Relaxed structures from a DFT study of the reaction Cl* + H* → HCl(g) (recombinative desorption) at neighbouring atoms of two dimers in one row (Si-Cl and Si-H) on otherwise H-covered Si(001)-2×1, with one Sb atom in the nearest like top site that isn't bonded to the site

They can include metastable forms and reference structures, such as a clean host or a free molecule. Learned potentials proposed many of the starting structures, and made any amorphous part.

A slab (ClH46SbSi111), relaxed in r2SCAN+rVV10 with the first 64 atoms held:
159
Lattice="15.3748 0 0 0 15.3748 0 0 0 25" pbc="T T F"
H 1.922 0.789 6
H 5.766 0.789 6
H 9.609 0.789 6
H 13.453 0.789 6
H 1.922 3.055 6
H 5.766 3.055 6
H 9.609 3.055 6
H 13.453 3.055 6
H 1.922 4.633 6
H 5.766 4.633 6
H 9.609 4.633 6
H 13.453 4.633 6
H 1.922 6.899 6
H 5.766 6.899 6
H 9.609 6.899 6
H 13.453 6.899 6
H 1.922 8.476 6
H 5.766 8.476 6
H 9.609 8.476 6
H 13.453 8.476 6
H 1.922 10.742 6
H 5.766 10.742 6
H 9.609 10.742 6
H 13.453 10.742 6
H 1.922 12.32 6
H 5.766 12.32 6
H 9.609 12.32 6
H 13.453 12.32 6
H 1.922 14.586 6
H 5.766 14.586 6
H 9.609 14.586 6
H 13.453 14.586 6
Si 1.922 1.922 6.968
Si 5.766 1.922 6.968
Si 9.609 1.922 6.968
Si 13.453 1.922 6.968
Si 1.922 5.766 6.968
Si 5.766 5.766 6.968
Si 9.609 5.766 6.968
Si 13.453 5.766 6.968
Si 1.922 9.609 6.968
Si 5.766 9.609 6.968
Si 9.609 9.609 6.968
Si 13.453 9.609 6.968
Si 1.922 13.453 6.968
Si 5.766 13.453 6.968
Si 9.609 13.453 6.968
Si 13.453 13.453 6.968
Si 0 1.922 8.327
Si 3.844 1.922 8.327
Si 7.687 1.922 8.327
Si 11.531 1.922 8.327
Si 0 5.766 8.327
Si 3.844 5.766 8.327
Si 7.687 5.766 8.327
Si 11.531 5.766 8.327
Si 0 9.609 8.327
Si 3.844 9.609 8.327
Si 7.687 9.609 8.327
Si 11.531 9.609 8.327
Si 0 13.453 8.327
Si 3.844 13.453 8.327
Si 7.687 13.453 8.327
Si 11.531 13.453 8.327
Si 3.877 0 9.685
Si 7.656 0.001 9.686
Si 11.564 0 9.685
Si 15.342 0 9.684
Si 3.875 3.843 9.684
Si 7.653 3.844 9.684
Si 11.565 3.844 9.684
Si 15.341 3.844 9.685
Si 3.876 7.687 9.684
Si 7.656 7.687 9.685
Si 11.566 7.687 9.684
Si 15.343 7.688 9.684
Si 3.873 11.532 9.681
Si 7.653 11.531 9.683
Si 11.565 11.531 9.683
Si 15.342 11.531 9.684
Si 1.922 0 10.959
Si 9.61 0.003 10.962
Si 1.921 3.844 10.959
Si 9.609 3.844 10.956
Si 1.922 7.687 10.959
Si 9.612 7.684 10.959
Si 1.921 11.531 10.959
Si 9.61 11.531 10.954
Si 5.767 0 11.127
Si 13.453 -0.001 11.125
Si 5.763 3.842 11.126
Si 13.452 3.843 11.128
Si 5.765 7.687 11.124
Si 13.454 7.689 11.125
Si 5.761 11.533 11.12
Si 13.453 11.532 11.126
Si 1.921 1.922 12.275
Si 9.611 1.93 12.278
Si 1.922 5.765 12.276
Si 9.615 5.76 12.277
Si 1.922 9.609 12.275
Si 9.615 9.608 12.27
Si 1.921 13.453 12.274
Si 9.609 13.451 12.272
Si 5.763 1.922 12.53
Si 13.452 1.92 12.528
Si 5.757 5.764 12.526
Si 13.455 5.767 12.527
Si 5.756 9.613 12.52
Si 13.456 9.61 12.527
Si 5.763 13.45 12.526
Si 13.452 13.453 12.528
Si 7.795 5.773 13.747
Si 7.789 9.632 13.749
Si 0.108 1.921 13.768
Si 3.733 1.922 13.771
Si 7.801 1.907 13.756
Si 11.419 1.918 13.77
Si 0.11 5.766 13.769
Si 3.732 5.766 13.773
Si 11.424 5.769 13.771
Si 0.111 9.609 13.768
Si 3.733 9.609 13.771
Si 11.425 9.612 13.768
Si 7.795 13.44 13.762
Si 0.109 13.453 13.768
Si 3.733 13.452 13.768
Si 11.42 13.452 13.767
Si 8.399 7.706 14.937
Si 0.717 -0.001 14.988
Si 3.125 -0.001 14.989
Si 0.716 3.843 14.989
Si 3.125 3.843 14.992
Si 10.878 3.844 15.006
Si 0.72 7.688 14.988
Si 3.128 7.688 14.993
Si 10.811 7.693 14.985
Si 0.718 11.531 14.988
Si 3.126 11.532 14.989
Si 8.406 11.531 14.991
Si 10.813 11.531 14.989
Si 8.394 15.36 14.975
Si 10.803 15.37 14.988
Sb 8.251 3.846 15.442
H 0.181 -0.001 16.381
H 3.661 -0.001 16.382
H 7.853 -0.001 16.367
H 0.178 3.844 16.381
H 3.66 3.843 16.385
H 11.517 3.845 16.356
H 0.181 7.687 16.381
H 3.662 7.689 16.386
H 11.303 7.692 16.393
H 0.18 11.53 16.381
H 3.662 11.532 16.382
H 7.861 11.524 16.379
H 11.35 11.53 16.382
H 11.336 15.372 16.382
Cl 7.619 7.697 16.872

A slab (H45SbSi111), relaxed in r2SCAN+rVV10 with the first 64 atoms held:
157
Lattice="15.3748 0 0 0 15.3748 0 0 0 25" pbc="T T F"
H 1.922 0.789 6
H 5.766 0.789 6
H 9.609 0.789 6
H 13.453 0.789 6
H 1.922 3.055 6
H 5.766 3.055 6
H 9.609 3.055 6
H 13.453 3.055 6
H 1.922 4.633 6
H 5.766 4.633 6
H 9.609 4.633 6
H 13.453 4.633 6
H 1.922 6.899 6
H 5.766 6.899 6
H 9.609 6.899 6
H 13.453 6.899 6
H 1.922 8.476 6
H 5.766 8.476 6
H 9.609 8.476 6
H 13.453 8.476 6
H 1.922 10.742 6
H 5.766 10.742 6
H 9.609 10.742 6
H 13.453 10.742 6
H 1.922 12.32 6
H 5.766 12.32 6
H 9.609 12.32 6
H 13.453 12.32 6
H 1.922 14.586 6
H 5.766 14.586 6
H 9.609 14.586 6
H 13.453 14.586 6
Si 1.922 1.922 6.968
Si 5.766 1.922 6.968
Si 9.609 1.922 6.968
Si 13.453 1.922 6.968
Si 1.922 5.766 6.968
Si 5.766 5.766 6.968
Si 9.609 5.766 6.968
Si 13.453 5.766 6.968
Si 1.922 9.609 6.968
Si 5.766 9.609 6.968
Si 9.609 9.609 6.968
Si 13.453 9.609 6.968
Si 1.922 13.453 6.968
Si 5.766 13.453 6.968
Si 9.609 13.453 6.968
Si 13.453 13.453 6.968
Si 0 1.922 8.327
Si 3.844 1.922 8.327
Si 7.687 1.922 8.327
Si 11.531 1.922 8.327
Si 0 5.766 8.327
Si 3.844 5.766 8.327
Si 7.687 5.766 8.327
Si 11.531 5.766 8.327
Si 0 9.609 8.327
Si 3.844 9.609 8.327
Si 7.687 9.609 8.327
Si 11.531 9.609 8.327
Si 0 13.453 8.327
Si 3.844 13.453 8.327
Si 7.687 13.453 8.327
Si 11.531 13.453 8.327
Si 3.88 0 9.687
Si 7.656 0.001 9.685
Si 11.567 0.001 9.681
Si 15.343 0 9.684
Si 3.872 3.842 9.678
Si 7.652 3.843 9.679
Si 11.575 3.843 9.676
Si 15.345 3.843 9.682
Si 3.879 7.692 9.684
Si 7.662 7.689 9.687
Si 11.573 7.69 9.68
Si 15.346 7.689 9.682
Si 3.867 11.533 9.68
Si 7.647 11.527 9.69
Si 11.545 11.52 9.703
Si 15.335 11.533 9.683
Si 9.616 3.817 10.936
Si 1.923 0 10.958
Si 1.923 3.844 10.959
Si 1.925 7.692 10.959
Si 9.622 7.685 10.958
Si 1.915 11.537 10.957
Si 9.582 11.506 10.997
Si 9.613 15.364 10.953
Si 5.77 -0.001 11.131
Si 5.759 3.838 11.113
Si 13.459 3.84 11.122
Si 5.771 7.706 11.126
Si 13.459 7.697 11.124
Si 5.75 11.55 11.12
Si 13.449 11.538 11.127
Si 13.454 15.371 11.124
Si 9.645 5.742 12.237
Si 1.923 1.922 12.274
Si 9.614 1.917 12.271
Si 1.925 5.768 12.272
Si 1.918 9.615 12.272
Si 9.599 13.449 12.276
Si 1.921 13.456 12.277
Si 9.615 9.558 12.35
Si 5.765 1.928 12.528
Si 13.454 1.919 12.524
Si 5.739 5.768 12.495
Si 13.472 5.768 12.512
Si 5.747 9.636 12.526
Si 13.462 9.621 12.528
Si 5.781 13.457 12.541
Si 13.441 13.455 12.535
Si 7.787 5.772 13.675
Si 11.443 5.763 13.745
Si 0.11 1.922 13.767
Si 3.735 1.923 13.769
Si 7.804 1.92 13.751
Si 11.422 1.911 13.764
Si 0.116 5.768 13.768
Si 3.733 5.769 13.771
Si 0.113 9.617 13.771
Si 3.724 9.623 13.769
Si 11.459 9.662 13.802
Si 7.813 13.416 13.78
Si 11.406 13.442 13.77
Si 0.104 13.457 13.766
Si 3.739 13.456 13.766
Si 7.716 9.824 13.853
Si 8.507 7.796 14.543
Si 10.857 7.705 14.941
Si 0.718 0.001 14.987
Si 3.127 0 14.988
Si 0.718 3.845 14.986
Si 3.127 3.844 14.989
Si 10.895 3.848 14.99
Si 0.721 7.692 14.985
Si 3.13 7.696 14.986
Si 0.715 11.54 14.991
Si 3.123 11.543 14.994
Si 10.747 11.554 15.018
Si 8.384 15.366 14.967
Si 10.794 15.368 14.983
Si 8.32 11.617 15.233
Sb 8.269 3.886 15.419
H 11.525 3.86 16.344
H 0.182 0.004 16.381
H 3.661 0.004 16.382
H 7.853 0.02 16.363
H 11.332 0.003 16.376
H 0.182 3.848 16.38
H 3.663 3.848 16.382
H 11.186 7.642 16.395
H 0.188 7.687 16.38
H 3.665 7.694 16.379
H 0.175 11.535 16.383
H 3.661 11.536 16.386
H 11.391 11.561 16.366

A slab (H45SbSi111), relaxed in r2SCAN+rVV10 with the first 64 atoms held:
157
Lattice="15.3748 0 0 0 15.3748 0 0 0 25" pbc="T T F"
H 1.922 0.789 6
H 5.766 0.789 6
H 9.609 0.789 6
H 13.453 0.789 6
H 1.922 3.055 6
H 5.766 3.055 6
H 9.609 3.055 6
H 13.453 3.055 6
H 1.922 4.633 6
H 5.766 4.633 6
H 9.609 4.633 6
H 13.453 4.633 6
H 1.922 6.899 6
H 5.766 6.899 6
H 9.609 6.899 6
H 13.453 6.899 6
H 1.922 8.476 6
H 5.766 8.476 6
H 9.609 8.476 6
H 13.453 8.476 6
H 1.922 10.742 6
H 5.766 10.742 6
H 9.609 10.742 6
H 13.453 10.742 6
H 1.922 12.32 6
H 5.766 12.32 6
H 9.609 12.32 6
H 13.453 12.32 6
H 1.922 14.586 6
H 5.766 14.586 6
H 9.609 14.586 6
H 13.453 14.586 6
Si 1.922 1.922 6.968
Si 5.766 1.922 6.968
Si 9.609 1.922 6.968
Si 13.453 1.922 6.968
Si 1.922 5.766 6.968
Si 5.766 5.766 6.968
Si 9.609 5.766 6.968
Si 13.453 5.766 6.968
Si 1.922 9.609 6.968
Si 5.766 9.609 6.968
Si 9.609 9.609 6.968
Si 13.453 9.609 6.968
Si 1.922 13.453 6.968
Si 5.766 13.453 6.968
Si 9.609 13.453 6.968
Si 13.453 13.453 6.968
Si 0 1.922 8.327
Si 3.844 1.922 8.327
Si 7.687 1.922 8.327
Si 11.531 1.922 8.327
Si 0 5.766 8.327
Si 3.844 5.766 8.327
Si 7.687 5.766 8.327
Si 11.531 5.766 8.327
Si 0 9.609 8.327
Si 3.844 9.609 8.327
Si 7.687 9.609 8.327
Si 11.531 9.609 8.327
Si 0 13.453 8.327
Si 3.844 13.453 8.327
Si 7.687 13.453 8.327
Si 11.531 13.453 8.327
Si 3.876 0 9.683
Si 7.657 0.001 9.685
Si 11.566 0 9.682
Si 15.344 0 9.683
Si 3.876 3.843 9.684
Si 7.654 3.844 9.683
Si 11.567 3.843 9.681
Si 15.342 3.843 9.684
Si 3.875 7.687 9.684
Si 7.657 7.687 9.687
Si 11.56 7.689 9.688
Si 15.341 7.687 9.683
Si 3.873 11.531 9.682
Si 7.655 11.53 9.685
Si 11.562 11.53 9.685
Si 15.34 11.531 9.683
Si 1.922 0 10.958
Si 9.613 0.005 10.958
Si 1.922 3.844 10.959
Si 9.612 3.841 10.951
Si 1.921 7.687 10.958
Si 9.606 7.686 10.972
Si 1.92 11.531 10.958
Si 9.607 11.527 10.964
Si 5.766 0.002 11.123
Si 13.455 0 11.122
Si 5.765 3.842 11.125
Si 13.453 3.843 11.125
Si 5.765 7.687 11.125
Si 13.452 7.688 11.124
Si 5.761 11.532 11.121
Si 13.452 11.532 11.125
Si 1.922 1.922 12.275
Si 9.613 1.93 12.273
Si 1.921 5.765 12.275
Si 9.614 5.754 12.276
Si 1.918 9.609 12.273
Si 9.611 9.61 12.297
Si 1.921 13.453 12.274
Si 9.614 13.453 12.269
Si 5.763 1.922 12.529
Si 13.452 1.92 12.526
Si 5.758 5.764 12.526
Si 13.453 5.765 12.524
Si 5.751 9.612 12.522
Si 13.455 9.61 12.526
Si 5.757 13.452 12.52
Si 13.455 13.455 12.525
Si 7.795 5.775 13.745
Si 0.108 1.921 13.767
Si 3.733 1.922 13.77
Si 7.803 1.904 13.75
Si 11.419 1.917 13.767
Si 0.108 5.765 13.767
Si 3.731 5.765 13.771
Si 11.423 5.766 13.767
Si 0.108 9.609 13.768
Si 3.727 9.61 13.768
Si 7.764 9.623 13.779
Si 11.434 9.61 13.777
Si 0.109 13.454 13.767
Si 3.732 13.453 13.768
Si 7.788 13.454 13.75
Si 11.425 13.456 13.764
Si 8.413 7.695 14.92
Si 8.425 11.543 14.93
Si 0.717 0 14.987
Si 3.125 0 14.988
Si 0.715 3.843 14.987
Si 3.124 3.843 14.99
Si 10.879 3.842 15.003
Si 0.715 7.687 14.987
Si 3.124 7.688 14.989
Si 10.811 7.688 14.984
Si 0.715 11.532 14.987
Si 3.124 11.532 14.988
Si 10.824 11.536 14.985
Si 8.396 15.363 14.972
Si 10.804 15.371 14.985
Sb 8.252 3.842 15.433
H 0.181 -0.001 16.381
H 3.661 -0.001 16.382
H 7.852 0 16.363
H 0.178 3.843 16.381
H 3.659 3.844 16.384
H 11.517 3.842 16.353
H 0.179 7.687 16.381
H 3.659 7.69 16.383
H 11.333 7.677 16.382
H 0.179 11.532 16.38
H 3.659 11.531 16.382
H 11.348 11.547 16.382
H 11.337 15.373 16.38
